Relaxed structures: GaAs0.3125Sb0.6875/In0.3125Al0.5625Ga0.125As0.4375Sb0.5625 on InP(001)

Each layer is strained to the substrate's lattice, and an alloy is one quasirandom cell.

Bulk In0.3125Al0.5625Ga0.125As0.4375Sb0.5625, strained in its (001) plane (9 Al, 7 As, 2 Ga, 5 In and 9 Sb atoms), relaxed in r2SCAN+rVV10:
32
Lattice="8.3226 0 0 0 8.3226 0 0 0 12.4335" pbc="T T T"
Al 0.024 0.127 0.64
Ga 4.141 0.129 0.689
Al 4.262 4.037 0.795
Al 8.233 4.05 0.773
Sb 6.26 0.142 2.232
As 6.262 3.987 2.204
Sb 2.062 0.056 2.319
Sb 2.073 4.13 2.286
In 6.234 6.117 3.716
Al 2.08 6.231 3.842
Al 6.343 2.209 3.867
Al 1.973 2.123 3.985
Sb 4.206 2.2 5.391
As 8.273 2.23 5.4
Sb 0.047 6.135 5.47
Sb 4.104 6.114 5.482
In 8.235 0.123 6.964
In 4.262 0.025 7.058
Al 8.321 4.049 7.08
Al 4.152 4.11 7.179
As 2.057 3.967 8.507
As 6.257 4.192 8.502
Sb 2.061 0.137 8.686
As 6.276 8.271 8.674
In 2.067 6.077 10.048
Ga 6.256 6.198 9.972
In 6.239 2.111 10.156
Al 2.082 2.22 10.255
As 0.076 2.147 11.679
As 4.088 2.141 11.689
Sb 4.273 6.21 11.698
Sb 8.206 6.2 11.696

A superlattice of the two layers (15 Al, 18 As, 27 Ga, 6 In and 30 Sb atoms), relaxed in r2SCAN:
96
Lattice="8.3226 0 0 0 8.3226 0 0 0 36.7722" pbc="T T T"
Ga 0.01 4.094 0.677
Ga 0.056 0.067 0.794
Ga 4.149 4.145 0.83
Ga 4.075 0.02 0.93
As 2.024 0.009 2.325
Sb 2.029 4.15 2.323
Sb 6.29 4.173 2.312
Sb 6.272 0.011 2.383
Ga 1.982 1.99 3.793
Ga 2.039 6.326 3.82
Ga 6.354 2.122 3.905
Ga 6.269 6.225 3.945
As 0.042 2.087 5.315
Sb 4.134 2.088 5.292
As 0.031 6.246 5.305
As 4.12 6.237 5.253
Ga 0.007 0 6.663
Ga 0.095 4.173 6.725
Ga 4.157 8.218 6.707
Ga 4.056 4.264 6.772
As 2.068 4.186 8.231
Sb 6.251 8.307 8.246
Sb 6.245 4.184 8.261
Sb 2.073 8.313 8.251
Ga 2.083 2.193 9.705
Ga 2.071 6.143 9.721
Ga 6.235 2.066 9.822
Ga 6.252 6.264 9.847
Sb 0.043 6.242 11.347
Sb 0.039 2.083 11.357
Sb 4.118 2.081 11.36
Sb 4.12 6.242 11.357
Ga 4.169 4.163 12.925
Ga 8.311 4.184 12.907
Ga 0.132 8.299 12.951
Ga 4.028 8.32 12.976
Sb 6.256 8.301 14.408
Sb 2.069 4.178 14.462
Sb 6.251 4.183 14.494
As 2.065 8.29 14.493
Ga 1.999 1.995 15.902
Ga 6.34 2.047 15.979
Ga 2.087 6.304 16.022
Ga 6.23 6.279 16.073
As 0.028 2.062 17.394
Sb 4.147 2.059 17.408
As 0.005 6.254 17.424
As 4.157 6.271 17.48
Al 0.018 0.002 18.78
Al 8.285 4.152 18.777
Al 4.229 4.236 18.906
Ga 4.143 8.269 18.943
As 6.296 4.072 20.237
Sb 6.29 0.072 20.409
Sb 2.051 4.157 20.403
Sb 2.029 0.017 20.496
Al 6.351 2.25 21.905
In 6.273 6.082 21.917
Al 2.053 6.212 22.021
Al 1.971 2.132 22.093
Sb 4.224 2.213 23.476
As 8.259 2.245 23.498
Sb 4.103 6.108 23.629
Sb 0.061 6.13 23.68
In 8.237 0.155 25.107
In 4.265 0.045 25.178
Al 8.321 4.024 25.231
Al 4.155 4.095 25.307
As 2.064 3.95 26.645
As 6.254 4.178 26.639
Sb 2.07 0.144 26.837
As 6.271 8.275 26.816
Ga 6.254 6.189 28.109
In 2.067 6.063 28.189
In 6.239 2.114 28.305
Al 2.084 2.23 28.412
As 0.074 2.167 29.837
As 4.092 2.166 29.841
Sb 4.276 6.188 29.849
Sb 8.202 6.174 29.846
Al 0.026 0.123 31.188
Ga 4.137 0.134 31.226
Al 4.281 4.03 31.426
Al 8.214 4.045 31.413
Sb 2.069 0.047 32.848
Sb 6.254 0.164 32.759
As 6.257 3.973 32.902
Sb 2.078 4.12 32.91
In 6.215 6.196 34.3
Al 2.106 6.261 34.41
Al 6.338 2.116 34.529
Al 1.976 2.069 34.561
As 8.319 2.058 36.037
Sb 0.057 6.27 36.008
Sb 4.158 2.058 36.051
Sb 4.101 6.265 36.097
